Relaxed crystal structures

SbB2O3(CO3) (P63/mmc), relaxed in r2SCAN+rVV10:
{"group": "P6_3/mmc", "cell": {"a": 4.772, "c": 13.055}, "sites": [["Sb", "2c", "1/3", "2/3", 0.25], ["B", "4f", "1/3", "2/3", 0.0019], ["C", "2d", "1/3", "2/3", 0.75], ["O", "6g", 0.5, 0, 0], ["O", "6h", 0.8208, 0.6416, 0.25]]}

SbB2O3(CO3) (P21/c), relaxed in r2SCAN+rVV10:
{"group": "P2_1/n", "cell": {"a": 12.023, "b": 4.386, "c": 11.92, "beta": 90.78}, "sites": [["Sb", "4e", 0.8935, 0.8487, 0.0022], ["O", "4e", 0.8429, 0.1379, 0.121], ["O", "4e", 0.8421, 0.1411, 0.8821], ["B", "4e", 0.7811, 1.031, 0.2069], ["B", "4e", 0.7813, 1.0356, 0.7945], ["O", "4e", 0.7706, 0.7193, 0.2184], ["O", "4e", 0.7661, 0.7239, 0.7847], ["C", "4e", 0.4262, 0.2643, 0.0708], ["O", "4e", 0.4711, 0.4487, 0.1247], ["O", "4e", 0.3819, 0.0791, 0.0167]]}

SbB3O6 (C2), no spin, relaxed in r2SCAN+rVV10:
{"group": "C2", "cell": {"a": 7.183, "b": 4.848, "c": 6.371, "beta": 105.55}, "sites": [["Sb", "2b", 0, 0.694, 0.5], ["B", "2a", 0, -0.0179, 0], ["B", "4c", 0.7548, 0.1313, 0.1982], ["O", "4c", 0.8544, 0.1549, 0.0487], ["O", "4c", 0.0924, 0.796, 0.1882], ["O", "4c", 0.8017, 0.9751, 0.383]]}

SbB2O3(CO3) (P1), relaxed in r2SCAN+rVV10:
{"group": "P1", "cell": {"a": 4.339, "b": 4.324, "c": 45.966, "alpha": 104.74, "beta": 105.11, "gamma": 68.59}, "sites": [["Sb", "1a", 0.6811, 0.7958, 0.8888], ["Sb", "1a", 0.306, 0.694, -0.0693], ["Sb", "1a", 0.3195, 0.7243, 0.0708], ["Sb", "1a", 0.3799, 0.743, 0.2113], ["Sb", "1a", 0.4406, 0.7625, 0.3519], ["Sb", "1a", 0.4765, -0.0714, 0.4956], ["B", "1a", 0.0038, 1.0014, 0.0016], ["B", "1a", 0.6213, 0.9113, 0.0297], ["B", "1a", 0.094, 0.3923, 0.974], ["O", "1a", 0.6899, 0.0348, 0.0092], ["O", "1a", 0.9806, 0.3171, 0.9951], ["O", "1a", 0.2936, 0.9142, 0.0285], ["O", "1a", 0.0834, 0.7218, 0.9756], ["O", "1a", 0.8335, 0.803, 0.0555], ["O", "1a", 0.2037, 0.1843, 0.9483], ["B", "1a", 0.0645, 1.0207, 0.1422], ["B", "1a", 0.682, 0.9293, 0.1703], ["B", "1a", 0.149, 0.4121, 0.1146], ["O", "1a", 0.7507, 0.0512, 0.1496], ["O", "1a", 1.0407, 0.3383, 0.1361], ["O", "1a", 0.3543, 0.9319, 0.169], ["O", "1a", 0.1456, 0.7402, 0.1161], ["O", "1a", 0.8936, 0.823, 0.1961], ["O", "1a", 0.246, 0.2043, 0.0886], ["B", "1a", 0.1252, 1.0393, 0.2828], ["B", "1a", 0.7427, 0.948, 0.3108], ["B", "1a", 0.2098, 0.4307, 0.2551], ["O", "1a", 0.8114, 0.0698, 0.2901], ["O", "1a", 1.1015, 0.3569, 0.2766], ["O", "1a", 0.4151, 0.9505, 0.3096], ["O", "1a", 0.2064, 0.7588, 0.2567], ["O", "1a", 0.9543, 0.8419, 0.3367], ["O", "1a", 0.3067, 0.2229, 0.2291], ["B", "1a", 0.1752, 1.0607, 0.4228], ["B", "1a", 0.7944, 0.9866, 0.452], ["B", "1a", 0.2671, 0.4499, 0.3956], ["O", "1a", 0.8635, 0.0878, 0.43], ["O", "1a", 1.1531, 0.3765, 0.4167], ["O", "1a", 0.4688, 0.9734, 0.4501], ["O", "1a", 0.2652, 0.778, 0.3972], ["O", "1a", 0.9956, 0.91, 0.479], ["O", "1a", 0.367, 0.2425, 0.3697], ["C", "1a", 0.2245, 0.3932, 0.5644], ["O", "1a", 0.0621, 1.2147, 0.5542], ["O", "1a", 0.8045, -0.0179, 0.6051], ["C", "1a", -0.0239, 1.1512, 0.6151], ["O", "1a", 0.3869, 0.5705, 0.5748], ["O", "1a", 0.5633, 0.7321, 0.6557], ["C", "1a", -0.2656, 0.9017, 0.6656], ["O", "1a", 1.1474, 0.3204, 0.6249], ["O", "1a", 0.3212, 0.483, 0.7061], ["C", "1a", 0.4923, 0.6526, 0.7161], ["O", "1a", 0.9054, 0.0713, 0.6754], ["O", "1a", 0.0788, 0.2337, 0.7565], ["C", "1a", 0.2498, 0.4033, 0.7665], ["O", "1a", 0.6633, 0.8222, 0.7259], ["O", "1a", 0.8383, -0.0135, 0.8076], ["C", "1a", 0.0092, 1.1565, 0.8172], ["O", "1a", 0.1805, 0.3262, 0.8268], ["O", "1a", 0.4208, 0.5729, 0.7764]]}

SbB2O3(CO3) (P-1), relaxed in r2SCAN+rVV10:
{"group": "P-1", "cell": {"a": 4.335, "b": 6.027, "c": 9.14, "alpha": 89.42, "beta": 98.17, "gamma": 94.67}, "sites": [["Sb", "2i", 0.138, 0.6746, 0.2855], ["B", "2i", -0.1272, 0.303, 0.0982], ["B", "2i", 0.3225, 0.2155, 0.9654], ["C", "2i", 0.1111, 0.0944, 0.4744], ["O", "2i", 0.8128, 0.4194, 0.2144], ["O", "2i", 0.1818, 0.2946, 0.0768], ["O", "2i", 0.1686, 0.1436, 0.8322], ["O", "2i", 0.6458, 0.2162, 0.9859], ["O", "2i", -0.1202, 0.7156, 0.4623], ["O", "2i", 0.2685, 0.0548, 0.3774]]}

SbB2O3(CO3) (P21/c), relaxed in r2SCAN+rVV10:
{"group": "P2_1/c", "cell": {"a": 9.463, "b": 4.435, "c": 11.127, "beta": 87.41}, "sites": [["Sb", "4e", 0.2674, 0.5006, 0.8287], ["B", "4e", 0.0029, -0.0065, 0.8174], ["B", "4e", 0.1518, -0.0236, -0.011], ["C", "4e", 0.5381, 0.6373, 0.9711], ["O", "4e", 0.0598, 0.716, 0.7585], ["O", "4e", 0.1311, 0.1332, 0.8766], ["O", "4e", 0.0968, 0.1073, 0.0892], ["O", "4e", 0.2097, 0.6993, -0.0188], ["O", "4e", 0.3712, 0.234, -0.0343], ["O", "4e", 0.5051, 0.7156, 0.8694]]}

SbB2O3(CO3) (P21/c), relaxed in r2SCAN+rVV10:
{"group": "P2_1/c", "cell": {"a": 9.652, "b": 8.241, "c": 6.771, "beta": 99.3}, "sites": [["Sb", "4e", 0.3033, -0.0165, 0.6123], ["B", "4e", 0.132, 0.2516, 0.735], ["B", "4e", 0.0178, -0.0134, 0.7203], ["C", "4e", 0.5534, 0.0564, 0.9619], ["O", "4e", 0.1077, 0.4152, 0.7524], ["O", "4e", 0.0371, 0.143, 0.7876], ["O", "4e", 0.2526, 0.2091, 0.6669], ["O", "4e", 0.1119, 0.9068, 0.6275], ["O", "4e", 0.5268, 0.1072, 0.7886], ["O", "4e", 0.3361, 0.9086, 0.9149]]}

SbB2O3(CO3) (P1), relaxed in r2SCAN+rVV10:
{"group": "P1", "cell": {"a": 4.337, "b": 4.318, "c": 59.473, "alpha": 105.25, "beta": 104.04, "gamma": 68.89}, "sites": [["Sb", "1a", 0.306, 0.694, 0.0535], ["Sb", "1a", 0.3445, 0.7193, 0.1622], ["Sb", "1a", 0.3816, 0.7448, 0.2709], ["Sb", "1a", 0.4188, 0.7701, 0.3795], ["Sb", "1a", 0.4569, 0.7935, 0.4883], ["Sb", "1a", -0.2166, 0.5156, 0.5835], ["Sb", "1a", 0.4276, 1.2589, 0.6118], ["Sb", "1a", 0.1262, 0.9143, 0.6381], ["B", "1a", -0.0025, 0.9696, 0.0012], ["B", "1a", 0.6153, 0.8891, 0.0233], ["C", "1a", 0.0983, 0.3644, 0.9802], ["O", "1a", 0.689, 0.0317, 0.0089], ["O", "1a", 0.9796, 0.2976, 0.9964], ["O", "1a", 0.2877, 0.8903, 0.0221], ["O", "1a", 0.0689, 0.6836, 0.9817], ["O", "1a", 0.8219, 0.768, 0.0426], ["O", "1a", 0.2278, 0.1477, 0.9645], ["B", "1a", 0.0403, 0.995, 0.1097], ["B", "1a", 0.6542, 0.9057, 0.1316], ["B", "1a", 0.1309, 0.3842, 0.0885], ["O", "1a", 0.7267, 0.0296, 0.1159], ["O", "1a", 1.0233, 0.3122, 0.1055], ["O", "1a", 0.3266, 0.9086, 0.1308], ["O", "1a", 0.1257, 0.7132, 0.0899], ["O", "1a", 0.8595, 0.8, 0.1514], ["O", "1a", 0.2317, 0.173, 0.0685], ["B", "1a", 0.0773, 1.0205, 0.2184], ["B", "1a", 0.6913, 0.9312, 0.2402], ["B", "1a", 0.1687, 0.4094, 0.1972], ["O", "1a", 0.7638, 0.0552, 0.2246], ["O", "1a", 1.0604, 0.3376, 0.2141], ["O", "1a", 0.3638, 0.934, 0.2394], ["O", "1a", 0.1628, 0.7386, 0.1985], ["O", "1a", 0.8967, 0.8254, 0.2601], ["O", "1a", 0.271, 0.1981, 0.1772], ["B", "1a", 0.1145, 1.0459, 0.327], ["B", "1a", 0.7285, 0.9566, 0.3489], ["B", "1a", 0.2058, 0.4349, 0.3059], ["O", "1a", 0.801, 0.0806, 0.3333], ["O", "1a", 1.0976, 0.363, 0.3228], ["O", "1a", 0.4009, 0.9594, 0.3481], ["O", "1a", 0.1999, 0.7641, 0.3072], ["O", "1a", 0.9339, 0.8507, 0.3688], ["O", "1a", 0.3081, 0.2236, 0.2858], ["B", "1a", 0.1518, 1.0712, 0.4357], ["B", "1a", 0.7652, 0.983, 0.4575], ["B", "1a", 0.2432, 0.4602, 0.4145], ["O", "1a", 0.8377, 0.106, 0.4419], ["O", "1a", 1.1352, 0.3883, 0.4315], ["O", "1a", 0.4381, 0.9848, 0.4568], ["O", "1a", 0.2375, 0.7893, 0.4158], ["O", "1a", 0.9709, 0.8793, 0.4774], ["O", "1a", 0.345, 0.249, 0.3945], ["B", "1a", 0.0693, 1.1141, 0.5388], ["B", "1a", 0.2524, 0.4833, 0.5221], ["O", "1a", 1.1046, 0.4099, 0.5365], ["O", "1a", 0.2388, 0.816, 0.5236], ["O", "1a", 0.4024, 0.2679, 0.5037], ["O", "1a", 0.8787, 1.1126, 0.5528], ["C", "1a", -0.0956, 0.7132, 0.6917], ["O", "1a", 0.7363, 0.5419, 0.6827], ["O", "1a", 0.0722, 0.884, 0.7002], ["C", "1a", 0.6483, 0.4716, 0.7305], ["O", "1a", 0.4792, 1.2996, 0.7228], ["O", "1a", 0.8174, 0.6433, 0.7377], ["C", "1a", 0.3945, 1.2326, 0.7693], ["O", "1a", 0.2255, 1.0607, 0.7614], ["O", "1a", 0.5634, 1.4043, 0.7767], ["C", "1a", 0.14, 0.9931, 0.808], ["O", "1a", -0.029, 0.8211, 0.8002], ["O", "1a", 0.3089, 1.1647, 0.8155], ["C", "1a", -0.1145, 0.7535, 0.8468], ["O", "1a", 1.0544, -0.0748, 0.8543], ["O", "1a", -0.2835, 0.5816, 0.8389], ["C", "1a", 0.6329, 0.5162, 0.8857], ["O", "1a", 0.802, 0.6881, 0.8927], ["O", "1a", 0.4636, 0.3439, 0.8784], ["C", "1a", 0.3717, 1.2661, 0.9254], ["O", "1a", 0.5381, 0.4316, 0.9362], ["O", "1a", 0.2063, 1.1012, 0.9143]]}

SbB2O3(CO3) (P21/c), relaxed in r2SCAN+rVV10:
{"group": "P2_1/c", "cell": {"a": 4.988, "b": 18.889, "c": 8.705, "beta": 141.08}, "sites": [["Sb", "4e", 0.6923, 0.0873, 0.4424], ["B", "4e", 0.418, 0.1904, 0.5647], ["B", "4e", 0.3673, 0.2342, 0.2788], ["C", "4e", -0.068, 0.9928, 0.0522], ["O", "4e", 0.341, 0.2038, 0.6846], ["O", "4e", 0.3378, 0.2425, 0.4224], ["O", "4e", 0.5518, 0.1243, 0.5892], ["O", "4e", 0.4216, 0.1712, 0.2316], ["O", "4e", 0.1482, 0.0243, 0.2529], ["O", "4e", 0.3708, 0.0473, 1.0604]]}

SbB2O3(CO3) (P1), relaxed in r2SCAN+rVV10:
{"group": "P1", "cell": {"a": 7.214, "b": 4.3, "c": 8.138, "alpha": 87.24, "beta": 81.15, "gamma": 90.39}, "sites": [["Sb", "1a", 0.363, 0.81, 0.905], ["Sb", "1a", 0.5763, 0.2095, 0.1429], ["O", "1a", 0.3949, 0.2546, 0.9793], ["O", "1a", 0.5285, 0.7578, 0.079], ["C", "1a", -0.024, 0.8868, 0.0923], ["C", "1a", 0.9569, 0.1046, 0.9386], ["O", "1a", 0.1285, 0.7314, 0.0872], ["O", "1a", 0.8032, 0.2546, 0.9414], ["O", "1a", 0.0888, 1.1214, 0.8229], ["O", "1a", 0.8464, -0.1317, 0.2092], ["B", "1a", 0.2887, 0.6752, 0.4556], ["B", "1a", 0.6065, 0.6684, 0.5439], ["B", "1a", 0.7669, 0.1684, 0.5566], ["B", "1a", 0.1135, 0.1732, 0.4689], ["O", "1a", -0.0604, 0.2956, 0.5033], ["O", "1a", 0.461, 0.7952, 0.4738], ["O", "1a", 0.1378, 0.8613, 0.4553], ["O", "1a", 0.7403, 0.8548, 0.5904], ["O", "1a", 0.6131, 0.354, 0.5741], ["O", "1a", 0.2694, 0.3633, 0.4381]]}

Sb2O2(C2O4) (P-1), no spin, relaxed in r2SCAN+rVV10:
{"group": "P-1", "cell": {"a": 7.096, "b": 4.064, "c": 5.523, "alpha": 90.01, "beta": 70.32, "gamma": 91.02}, "sites": [["Sb", "2i", 0.4239, 0.7598, 0.8084], ["O", "2i", 0.4324, 0.2467, 0.9331], ["C", "2i", 0.9954, 0.8965, 0.1199], ["O", "2i", 0.1483, 0.7206, 0.1029], ["O", "2i", 0.1561, 0.0961, 0.6895]]}

SbB2O3(CO3) (P1), relaxed in r2SCAN+rVV10:
{"group": "P1", "cell": {"a": 4.328, "b": 4.335, "c": 53.609, "alpha": 105.04, "beta": 104.52, "gamma": 66.91}, "sites": [["Sb", "1a", 0.18, 0.71, 0.057], ["Sb", "1a", 0.3422, 0.7404, 0.1786], ["Sb", "1a", 0.3782, 0.7875, 0.299], ["Sb", "1a", 0.4132, 0.8348, 0.4194], ["Sb", "1a", 0.4478, 0.8842, 0.54], ["Sb", "1a", 0.7088, 0.7363, 0.6421], ["Sb", "1a", 0.4028, 0.496, 0.6708], ["B", "1a", 0.0281, 1.0197, 0.1191], ["B", "1a", 0.6449, 0.9251, 0.1427], ["B", "1a", 0.1064, 0.3998, 0.0945], ["O", "1a", 0.7122, 0.0521, 0.1253], ["O", "1a", -0.0013, 0.3348, 0.1134], ["O", "1a", 0.3176, 0.9244, 0.1414], ["O", "1a", 0.1178, 0.7267, 0.0963], ["O", "1a", 0.8557, 0.8212, 0.165], ["O", "1a", 0.1945, 0.1942, 0.0718], ["B", "1a", 0.0658, 0.0574, 0.2391], ["B", "1a", 0.6805, 0.9698, 0.2631], ["B", "1a", 0.1567, 0.4408, 0.2153], ["O", "1a", 0.7479, 0.0925, 0.2453], ["O", "1a", 0.0342, 0.3747, 0.2333], ["O", "1a", 0.3533, 0.9698, 0.2618], ["O", "1a", 0.1562, 0.7678, 0.2167], ["O", "1a", 0.8917, 0.868, 0.2853], ["O", "1a", 0.2607, 0.2266, 0.1931], ["B", "1a", 0.1008, 0.1046, 0.3595], ["B", "1a", 0.7154, 1.017, 0.3834], ["B", "1a", 0.1919, 0.488, 0.3357], ["O", "1a", 0.7828, 0.1398, 0.3657], ["O", "1a", 0.0692, 0.4219, 0.3536], ["O", "1a", 0.3883, 1.017, 0.3822], ["O", "1a", 0.1912, 0.8151, 0.337], ["O", "1a", 0.9267, 0.9152, 0.4057], ["O", "1a", 0.2961, 0.2737, 0.3134], ["B", "1a", 0.1359, 0.1518, 0.4799], ["B", "1a", 0.7498, 1.0656, 0.5038], ["B", "1a", 0.2271, 0.5352, 0.4561], ["O", "1a", 0.8175, 0.187, 0.486], ["O", "1a", 0.1046, 0.4691, 0.474], ["O", "1a", 0.4234, 1.0642, 0.5026], ["O", "1a", 0.2265, 0.8623, 0.4574], ["O", "1a", 0.9611, 0.9667, 0.5261], ["O", "1a", 0.3309, 0.321, 0.4338], ["B", "1a", 0.0442, 0.2248, 0.5937], ["B", "1a", 0.2386, 0.5854, 0.5756], ["O", "1a", 0.0844, 0.5183, 0.5911], ["O", "1a", 0.2329, 0.9165, 0.5773], ["O", "1a", 0.3756, 0.3694, 0.5544], ["O", "1a", 0.8402, 0.2307, 0.608], ["C", "1a", 0.289, 0.4594, 0.7353], ["O", "1a", 0.4552, 0.627, 0.7454], ["O", "1a", 0.1226, 0.292, 0.7252], ["C", "1a", 0.0302, 1.2088, 0.7793], ["O", "1a", 1.1978, 0.3781, 0.7874], ["O", "1a", -0.1373, 1.0396, 0.7713], ["C", "1a", 0.7748, 0.9622, 0.8229], ["O", "1a", 0.6075, 0.7931, 0.8146], ["O", "1a", 0.9422, 1.1313, 0.8314], ["C", "1a", 0.5182, 0.7142, 0.8665], ["O", "1a", 0.3508, 0.5451, 0.8582], ["O", "1a", 0.6856, 0.8834, 0.8749], ["C", "1a", 0.2617, 0.4664, 0.91], ["O", "1a", 0.0943, 0.2973, 0.9017], ["O", "1a", 0.4292, 0.6356, 0.9184], ["C", "1a", 0.0055, 1.2193, 0.9536], ["O", "1a", 0.8383, 1.0498, 0.9454], ["O", "1a", 0.1725, 0.3889, 0.9619], ["C", "1a", 0.7556, 0.9636, 0.9975], ["O", "1a", 0.5804, 0.804, 0.9881], ["O", "1a", 0.9326, 1.1225, 0.0066]]}

SbB2O3(CO3) (C2/c), relaxed in r2SCAN+rVV10:
{"group": "C2/c", "cell": {"a": 6.114, "b": 8.575, "c": 20.017, "beta": 76.66}, "sites": [["Sb", "8f", 0.9785, 0.102, 0.9104], ["B", "8f", 0.1421, 0.3515, 0.8091], ["B", "8f", 0.235, 0.0845, 0.7648], ["C", "8f", 0.1502, 0.2894, 0.0252], ["O", "8f", 0.2636, 0.7448, 0.7402], ["O", "8f", 0.1627, 0.5084, 0.7949], ["O", "8f", 0.0261, 0.3131, 0.8739], ["O", "8f", 0.1329, 0.0071, 0.8224], ["O", "8f", -0.0416, 0.2565, 0.0194], ["O", "8f", 0.3039, 0.1172, 0.9307]]}

SbB2O3(CO3) (P1), relaxed in r2SCAN+rVV10:
{"group": "P1", "cell": {"a": 4.352, "b": 4.314, "c": 57.867, "alpha": 100.2, "beta": 102.7, "gamma": 68.38}, "sites": [["Sb", "1a", 0.306, 0.694, 0.0535], ["Sb", "1a", 0.3405, 0.6021, 0.1629], ["Sb", "1a", 0.3746, 0.5103, 0.2722], ["Sb", "1a", 0.4089, 0.4188, 0.3816], ["Sb", "1a", 0.447, 0.2908, 0.4886], ["Sb", "1a", 0.3426, 0.7648, 0.9466], ["Sb", "1a", 0.7159, 0.891, 0.913], ["Sb", "1a", 0.7517, 0.3075, 0.8812], ["B", "1a", 0.0033, 1.0317, -0.0001], ["B", "1a", 0.6166, 0.916, 0.0217], ["B", "1a", 0.0948, 0.4436, 0.9782], ["O", "1a", 0.689, 0.0594, 0.0059], ["O", "1a", 0.9824, 0.3531, 0.995], ["O", "1a", 0.29, 0.9186, 0.0206], ["O", "1a", 0.0835, 0.7736, 0.9795], ["O", "1a", 0.8237, 0.7857, 0.0417], ["O", "1a", 0.2089, 0.2546, 0.9583], ["B", "1a", 0.039, 0.9362, 0.1092], ["B", "1a", 0.6515, 0.8218, 0.131], ["B", "1a", 0.128, 0.3491, 0.0876], ["O", "1a", 0.7244, -0.0386, 0.1149], ["O", "1a", 1.0156, 0.2594, 0.1044], ["O", "1a", 0.3247, 0.8255, 0.13], ["O", "1a", 0.1252, 0.6762, 0.0888], ["O", "1a", 0.8582, 0.6942, 0.1511], ["O", "1a", 0.2289, 0.1613, 0.0674], ["B", "1a", 0.0732, 0.8444, 0.2185], ["B", "1a", 0.6856, 0.73, 0.2403], ["B", "1a", 0.1622, 0.2573, 0.197], ["O", "1a", 0.7585, -0.1304, 0.2243], ["O", "1a", 1.0497, 0.1676, 0.2137], ["O", "1a", 0.3588, 0.7338, 0.2394], ["O", "1a", 0.1593, 0.5844, 0.1982], ["O", "1a", 0.8924, 0.6024, 0.2604], ["O", "1a", 0.2632, 0.0695, 0.1767], ["B", "1a", 0.1073, 0.7526, 0.3279], ["B", "1a", 0.7197, 0.6383, 0.3497], ["B", "1a", 0.1963, 0.1655, 0.3063], ["O", "1a", 0.7926, -0.2222, 0.3337], ["O", "1a", 1.0838, 0.0758, 0.3231], ["O", "1a", 0.3929, 0.642, 0.3487], ["O", "1a", 0.1934, 0.4926, 0.3076], ["O", "1a", 0.9264, 0.5107, 0.3698], ["O", "1a", 0.2973, -0.0223, 0.2861], ["B", "1a", 0.1314, 0.664, 0.437], ["B", "1a", 0.7442, 0.5524, 0.4592], ["B", "1a", 0.2242, 0.0749, 0.4155], ["O", "1a", 0.8203, -0.316, 0.4429], ["O", "1a", 1.1031, -0.0135, 0.4318], ["O", "1a", 0.4138, 0.5655, 0.4583], ["O", "1a", 0.2243, 0.4013, 0.417], ["O", "1a", 0.9479, 0.4101, 0.4791], ["O", "1a", 0.332, -0.1139, 0.3955], ["C", "1a", 0.0268, 0.5383, 0.5404], ["B", "1a", 0.2278, -0.0725, 0.5253], ["O", "1a", 0.7945, 0.5433, 0.5485], ["O", "1a", 0.3425, 0.7686, 0.5052], ["O", "1a", 0.2367, 0.2627, 0.5298], ["O", "1a", 1.0873, 0.822, 0.5402], ["C", "1a", 0.6828, 0.4409, 0.5915], ["O", "1a", 0.5084, 0.2907, 0.582], ["O", "1a", 0.8556, 0.5913, 0.6011], ["C", "1a", 0.4329, 0.14, 0.6311], ["O", "1a", 0.2639, -0.0219, 0.6237], ["O", "1a", 0.6021, 0.3019, 0.6384], ["C", "1a", 0.1829, -0.15, 0.6705], ["O", "1a", 1.0137, 0.689, 0.6628], ["O", "1a", 0.3522, 0.0111, 0.6782], ["C", "1a", 0.932, 0.5587, 0.7098], ["O", "1a", 0.7627, 0.3976, 0.7021], ["O", "1a", 1.1012, 0.7198, 0.7174], ["C", "1a", 0.6812, 0.2675, 0.7491], ["O", "1a", 0.5119, 0.1064, 0.7415], ["O", "1a", 0.8505, 0.4287, 0.7567], ["C", "1a", 0.4296, -0.0243, 0.7884], ["O", "1a", 0.2606, -0.185, 0.7804], ["O", "1a", 0.5987, 0.1365, 0.7962], ["C", "1a", 1.1846, -0.3153, 0.8279], ["O", "1a", 1.012, 0.5253, 0.821], ["O", "1a", 0.3565, -0.155, 0.8347]]}

SbB2O3(CO3) (P21/c), relaxed in r2SCAN+rVV10:
{"group": "P2_1/c", "cell": {"a": 4.327, "b": 6.004, "c": 18.655, "beta": 99.58}, "sites": [["Sb", "4e", 0.1437, 0.6785, 0.8918], ["B", "4e", 0.8947, 0.3094, 0.7961], ["B", "4e", 0.6586, 0.7941, 0.7702], ["C", "4e", 0.1051, 0.0918, 0.988], ["O", "4e", 0.8341, 0.4313, 0.8526], ["O", "4e", 0.1992, 0.2569, 0.7887], ["O", "4e", 0.8122, 0.8665, 0.8356], ["O", "4e", 0.338, 0.7531, 0.7622], ["O", "4e", 0.8881, 0.7207, 0.9791], ["O", "4e", 0.2559, 0.0498, 0.9392]]}

SbB2O3(CO3) (P-1), relaxed in r2SCAN+rVV10:
{"group": "P-1", "cell": {"a": 4.328, "b": 6.645, "c": 19.467, "alpha": 91.62, "beta": 84.57, "gamma": 71.3}, "sites": [["Sb", "2i", -0.0018, 0.3963, 0.4144], ["Sb", "2i", 0.0752, 0.2556, 0.2638], ["B", "2i", 0.172, 0.1416, 0.7302], ["B", "2i", 0.2546, -0.0044, 0.575], ["B", "2i", 0.3515, 0.7983, 0.4139], ["B", "2i", 0.4346, 0.652, 0.2569], ["C", "2i", 0.331, 0.6706, 0.0657], ["C", "2i", 0.3971, 0.8984, 0.8982], ["O", "2i", 0.0193, 0.8257, 0.4137], ["O", "2i", 0.1596, 0.6693, 0.0234], ["O", "2i", 0.1022, 0.6821, 0.2541], ["O", "2i", 0.1802, 0.9448, 0.7101], ["O", "2i", 0.1759, 0.9749, 0.8674], ["O", "2i", 0.2608, 0.7965, 0.5593], ["O", "2i", 0.3704, 0.5502, 0.7516], ["O", "2i", 0.3854, 0.1769, 0.0698], ["O", "2i", 0.4464, 0.4012, 0.601], ["O", "2i", 0.4758, 0.169, 0.7329], ["O", "2i", 0.5036, 0.672, 0.1078], ["O", "2i", 0.4394, 0.9777, 0.4248]]}
